Relaxed structures: Sr2AlNbO6

In Sr2AlNbO6, one O atom in 24 was replaced by H, P or As. All runs used one cell of 40 atoms, in which the atoms and the lattice relaxed.

Sr2AlNbO6 (Fm-3m), relaxed in r2SCAN+D3(BJ) (our DFT code):
{"group": "Fm-3m", "cell": {"a": 7.764}, "sites": [["Al", "4a", 0, 0, 0], ["Nb", "4b", 0, 0, 0.5], ["O", "24e", 0, 0, 0.2453], ["Sr", "8c", 0.25, 0.25, 0.25]]}

H substituting for O in Sr2AlNbO6 (Fm-3m), 1 in 24, relaxed in r2SCAN (our DFT code):
{"group": "P4mm", "cell": {"a": 7.789, "c": 7.802}, "sites": [["Al", "1a", 0, 0, 0.9996], ["Al", "1b", 0.5, 0.5, 0.9916], ["Al", "2c", 0, 0.5, 0.4982], ["H", "1b", 0.5, 0.5, 0.2479], ["Nb", "1a", 0, 0, 0.5001], ["Nb", "1b", 0.5, 0.5, 0.5086], ["Nb", "2c", 0, 0.5, 0.0014], ["O", "1a", 0, 0, 0.2441], ["O", "1a", 0, 0, 0.7552], ["O", "1b", 0.5, 0.5, 0.7561], ["O", "2c", 0, 0.5, 0.2547], ["O", "2c", 0, 0.5, 0.7442], ["O", "4e", 0, 0.2445, 0.9988], ["O", "4e", 0, 0.2553, 0.5002], ["O", "4f", 0.2471, 0.5, 0.4928], ["O", "4f", 0.2586, 0.5, 0.0074], ["Sr", "4d", 0.2462, 0.2462, 0.2493], ["Sr", "4d", 0.2462, 0.2462, 0.7515]]}

H substituting for O in Sr2AlNbO6 (Fm-3m), 1 in 24, relaxed in PBEsol (our DFT code):
{"group": "P4mm", "cell": {"a": 7.766, "c": 7.774}, "sites": [["Al", "1a", 0, 0, 0.9996], ["Al", "1b", 0.5, 0.5, 0.9932], ["Al", "2c", 0, 0.5, 0.4981], ["H", "1b", 0.5, 0.5, 0.2471], ["Nb", "1a", 0, 0, 0.5001], ["Nb", "1b", 0.5, 0.5, 0.509], ["Nb", "2c", 0, 0.5, 0.0014], ["O", "1a", 0, 0, 0.244], ["O", "1a", 0, 0, 0.7552], ["O", "1b", 0.5, 0.5, 0.7562], ["O", "2c", 0, 0.5, 0.2546], ["O", "2c", 0, 0.5, 0.7442], ["O", "4e", 0, 0.2446, 0.9986], ["O", "4e", 0, 0.2554, 0.5002], ["O", "4f", 0.2474, 0.5, 0.4921], ["O", "4f", 0.2582, 0.5, 0.0078], ["Sr", "4d", 0.2458, 0.2458, 0.7517], ["Sr", "4d", 0.246, 0.246, 0.2494]]}

H substituting for O in Sr2AlNbO6 (Fm-3m), 1 in 24, relaxed in GAM (VASP):
{"group": "P4mm", "cell": {"a": 7.871, "c": 7.904}, "sites": [["Al", "1a", 0, 0, 0.9999], ["Al", "1b", 0.5, 0.5, 0.9888], ["Al", "2c", 0, 0.5, 0.4981], ["H", "1b", 0.5, 0.5, 0.2504], ["Nb", "1a", 0, 0, 0.4989], ["Nb", "1b", 0.5, 0.5, 0.5107], ["Nb", "2c", 0, 0.5, 0.0017], ["O", "1a", 0, 0, 0.2446], ["O", "1a", 0, 0, 0.7541], ["O", "1b", 0.5, 0.5, 0.7556], ["O", "2c", 0, 0.5, 0.2539], ["O", "2c", 0, 0.5, 0.745], ["O", "4e", 0, 0.2452, 0.9989], ["O", "4e", 0, 0.2548, 0.4998], ["O", "4f", 0.2484, 0.5, 0.4934], ["O", "4f", 0.2585, 0.5, 0.0071], ["Sr", "4d", 0.2452, 0.2452, 0.7516], ["Sr", "4d", 0.2473, 0.2473, 0.2491]]}

H substituting for O in Sr2AlNbO6 (Fm-3m), 1 in 24, relaxed in r2SCAN+D3(BJ) (our DFT code):
{"group": "P4mm", "cell": {"a": 7.765, "c": 7.774}, "sites": [["Al", "1a", 0, 0, 0.9995], ["Al", "1b", 0.5, 0.5, 0.9923], ["Al", "2c", 0, 0.5, 0.4982], ["H", "1b", 0.5, 0.5, 0.2474], ["Nb", "1a", 0, 0, 0.5002], ["Nb", "1b", 0.5, 0.5, 0.5083], ["Nb", "2c", 0, 0.5, 0.0014], ["O", "1a", 0, 0, 0.2438], ["O", "1a", 0, 0, 0.7555], ["O", "1b", 0.5, 0.5, 0.7563], ["O", "2c", 0, 0.5, 0.2549], ["O", "2c", 0, 0.5, 0.744], ["O", "4e", 0, 0.2443, 0.9987], ["O", "4e", 0, 0.2556, 0.5002], ["O", "4f", 0.247, 0.5, 0.4926], ["O", "4f", 0.2588, 0.5, 0.0077], ["Sr", "4d", 0.2462, 0.2462, 0.2494], ["Sr", "4d", 0.2463, 0.2463, 0.7514]]}

P substituting for O in Sr2AlNbO6 (Fm-3m), 1 in 24, spin-polarized, relaxed in r2SCAN (our DFT code):
{"group": "P4mm", "cell": {"a": 7.77, "c": 8.19}, "sites": [["Al", "1a", 0, 0, 0.0017], ["Al", "1b", 0.5, 0.5, 0.9648], ["Al", "2c", 0, 0.5, 0.5146], ["Nb", "1a", 0, 0, 0.5094], ["Nb", "1b", 0.5, 0.5, 0.516], ["Nb", "2c", 0, 0.5, 0.9998], ["O", "1a", 0, 0, 0.254], ["O", "1a", 0, 0, 0.751], ["O", "1b", 0.5, 0.5, 0.751], ["O", "2c", 0, 0.5, 0.2443], ["O", "2c", 0, 0.5, 0.7473], ["O", "4e", 0, 0.2429, 0.0025], ["O", "4e", 0, 0.2541, 0.4998], ["O", "4f", 0.2425, 0.5, 0.5135], ["O", "4f", 0.2509, 0.5, 0.9753], ["P", "1b", 0.5, 0.5, 0.2325], ["Sr", "4d", 0.2364, 0.2364, 0.2567], ["Sr", "4d", 0.2488, 0.2488, 0.7542]]}

P substituting for O in Sr2AlNbO6 (Fm-3m), 1 in 24, spin-polarized, relaxed in PBEsol (our DFT code):
{"group": "P4mm", "cell": {"a": 7.753, "c": 8.136}, "sites": [["Al", "1a", 0, 0, 0.0016], ["Al", "1b", 0.5, 0.5, 0.9647], ["Al", "2c", 0, 0.5, 0.51], ["Nb", "1a", 0, 0, 0.5088], ["Nb", "1b", 0.5, 0.5, 0.5153], ["Nb", "2c", 0, 0.5, 0.9993], ["O", "1a", 0, 0, 0.2541], ["O", "1a", 0, 0, 0.7525], ["O", "1b", 0.5, 0.5, 0.7506], ["O", "2c", 0, 0.5, 0.2476], ["O", "2c", 0, 0.5, 0.7478], ["O", "4e", 0, 0.2435, 0.0037], ["O", "4e", 0, 0.2538, 0.4998], ["O", "4f", 0.2428, 0.5, 0.5134], ["O", "4f", 0.251, 0.5, 0.9759], ["P", "1b", 0.5, 0.5, 0.2321], ["Sr", "4d", 0.2367, 0.2367, 0.2565], ["Sr", "4d", 0.249, 0.249, 0.7534]]}

P substituting for O in Sr2AlNbO6 (Fm-3m), 1 in 24, spin-polarized, relaxed in GAM (VASP):
{"group": "P4mm", "cell": {"a": 7.755, "c": 8.768}, "sites": [["Al", "1a", 0, 0, 0.031], ["Al", "1b", 0.5, 0.5, 0.9645], ["Al", "2c", 0, 0.5, 0.537], ["Nb", "1a", 0, 0, 0.5161], ["Nb", "1b", 0.5, 0.5, 0.5201], ["Nb", "2c", 0, 0.5, 0.0044], ["O", "1a", 0, 0, 0.2426], ["O", "1a", 0, 0, 0.7251], ["O", "1b", 0.5, 0.5, 0.7439], ["O", "2c", 0, 0.5, 0.2184], ["O", "2c", 0, 0.5, 0.7411], ["O", "4e", 0, 0.2414, 0.9923], ["O", "4e", 0, 0.2557, 0.4908], ["O", "4f", 0.2425, 0.5, 0.5065], ["O", "4f", 0.2507, 0.5, 0.9651], ["P", "1b", 0.5, 0.5, 0.2316], ["Sr", "4d", 0.2387, 0.2387, 0.2789], ["Sr", "4d", 0.247, 0.247, 0.7722]]}

P substituting for O in Sr2AlNbO6 (Fm-3m), 1 in 24, spin-polarized, relaxed in r2SCAN+D3(BJ) (our DFT code):
{"group": "P4mm", "cell": {"a": 7.752, "c": 8.137}, "sites": [["Al", "1a", 0, 0, 0.0013], ["Al", "1b", 0.5, 0.5, 0.9651], ["Al", "2c", 0, 0.5, 0.5111], ["Nb", "1a", 0, 0, 0.5089], ["Nb", "1b", 0.5, 0.5, 0.5157], ["Nb", "2c", 0, 0.5, 0.9993], ["O", "1a", 0, 0, 0.2536], ["O", "1a", 0, 0, 0.7525], ["O", "1b", 0.5, 0.5, 0.7514], ["O", "2c", 0, 0.5, 0.2473], ["O", "2c", 0, 0.5, 0.7474], ["O", "4e", 0, 0.2431, 0.0032], ["O", "4e", 0, 0.2541, 0.5001], ["O", "4f", 0.2424, 0.5, 0.5134], ["O", "4f", 0.2511, 0.5, 0.9763], ["P", "1b", 0.5, 0.5, 0.2324], ["Sr", "4d", 0.2367, 0.2367, 0.256], ["Sr", "4d", 0.2487, 0.2487, 0.7532]]}

As substituting for O in Sr2AlNbO6 (Fm-3m), 1 in 24, spin-polarized, relaxed in r2SCAN (our DFT code):
{"group": "P4mm", "cell": {"a": 7.733, "c": 8.434}, "sites": [["Al", "1a", 0, 0, 0.9794], ["Al", "1b", 0.5, 0.5, 0.9592], ["Al", "2c", 0, 0.5, 0.5312], ["As", "1b", 0.5, 0.5, 0.2305], ["Nb", "1a", 0, 0, 0.5109], ["Nb", "1b", 0.5, 0.5, 0.5192], ["Nb", "2c", 0, 0.5, 0.9993], ["O", "1a", 0, 0, 0.2721], ["O", "1a", 0, 0, 0.7514], ["O", "1b", 0.5, 0.5, 0.7484], ["O", "2c", 0, 0.5, 0.2305], ["O", "2c", 0, 0.5, 0.7488], ["O", "4e", 0, 0.2409, 0.0004], ["O", "4e", 0, 0.2559, 0.5038], ["O", "4f", 0.242, 0.5, 0.5163], ["O", "4f", 0.2511, 0.5, 0.9678], ["Sr", "4d", 0.2324, 0.2324, 0.2584], ["Sr", "4d", 0.25, 0.25, 0.7557]]}

As substituting for O in Sr2AlNbO6 (Fm-3m), 1 in 24, spin-polarized, relaxed in PBEsol (our DFT code):
{"group": "P4mm", "cell": {"a": 7.739, "c": 8.257}, "sites": [["Al", "1a", 0, 0, 0.0024], ["Al", "1b", 0.5, 0.5, 0.9595], ["Al", "2c", 0, 0.5, 0.5182], ["As", "1b", 0.5, 0.5, 0.2294], ["Nb", "1a", 0, 0, 0.512], ["Nb", "1b", 0.5, 0.5, 0.5178], ["Nb", "2c", 0, 0.5, 0.9999], ["O", "1a", 0, 0, 0.2558], ["O", "1a", 0, 0, 0.7504], ["O", "1b", 0.5, 0.5, 0.7486], ["O", "2c", 0, 0.5, 0.2412], ["O", "2c", 0, 0.5, 0.7474], ["O", "4e", 0, 0.2428, 0.0027], ["O", "4e", 0, 0.2541, 0.4994], ["O", "4f", 0.2425, 0.5, 0.5145], ["O", "4f", 0.2505, 0.5, 0.9699], ["Sr", "4d", 0.2339, 0.2339, 0.2601], ["Sr", "4d", 0.249, 0.249, 0.7561]]}

As substituting for O in Sr2AlNbO6 (Fm-3m), 1 in 24, spin-polarized, relaxed in GAM (VASP):
{"group": "P4mm", "cell": {"a": 7.778, "c": 8.737}, "sites": [["Al", "1a", 0, 0, 0.969], ["Al", "1b", 0.5, 0.5, 0.9561], ["Al", "2c", 0, 0.5, 0.5417], ["As", "1b", 0.5, 0.5, 0.2283], ["Nb", "1a", 0, 0, 0.5145], ["Nb", "1b", 0.5, 0.5, 0.518], ["Nb", "2c", 0, 0.5, 0.9999], ["O", "1a", 0, 0, 0.2852], ["O", "1a", 0, 0, 0.7497], ["O", "1b", 0.5, 0.5, 0.744], ["O", "2c", 0, 0.5, 0.2181], ["O", "2c", 0, 0.5, 0.7468], ["O", "4e", 0, 0.2405, 0.9948], ["O", "4e", 0, 0.2564, 0.506], ["O", "4f", 0.2421, 0.5, 0.5117], ["O", "4f", 0.2502, 0.5, 0.9628], ["Sr", "4d", 0.2324, 0.2324, 0.2692], ["Sr", "4d", 0.2501, 0.2501, 0.761]]}

As substituting for O in Sr2AlNbO6 (Fm-3m), 1 in 24, spin-polarized, relaxed in r2SCAN+D3(BJ) (our DFT code):
{"group": "P4mm", "cell": {"a": 7.727, "c": 8.312}, "sites": [["Al", "1a", 0, 0, 0.9889], ["Al", "1b", 0.5, 0.5, 0.9597], ["Al", "2c", 0, 0.5, 0.5244], ["As", "1b", 0.5, 0.5, 0.23], ["Nb", "1a", 0, 0, 0.5104], ["Nb", "1b", 0.5, 0.5, 0.5183], ["Nb", "2c", 0, 0.5, 0.9999], ["O", "1a", 0, 0, 0.2642], ["O", "1a", 0, 0, 0.7521], ["O", "1b", 0.5, 0.5, 0.749], ["O", "2c", 0, 0.5, 0.237], ["O", "2c", 0, 0.5, 0.748], ["O", "4e", 0, 0.2416, 0.0021], ["O", "4e", 0, 0.2552, 0.5021], ["O", "4f", 0.2419, 0.5, 0.5152], ["O", "4f", 0.2509, 0.5, 0.9697], ["Sr", "4d", 0.2333, 0.2333, 0.2581], ["Sr", "4d", 0.2493, 0.2493, 0.7549]]}
